Relaxed structures: bilayer Td-MoTe2

The layers stand free in vacuum.

One layer alone (2 Mo and 4 Te atoms), relaxed in r2SCAN+rVV10:
6
Lattice="3.4707 0 0 0 6.3216 0 0 0 25.92" pbc="T T F"
Te 1.735 1.242 14.488
Te 0 4.456 15.065
Mo 0 0.603 16.444
Mo 1.735 2.889 16.633
Te 1.735 5.358 18.011
Te 0 2.251 18.588
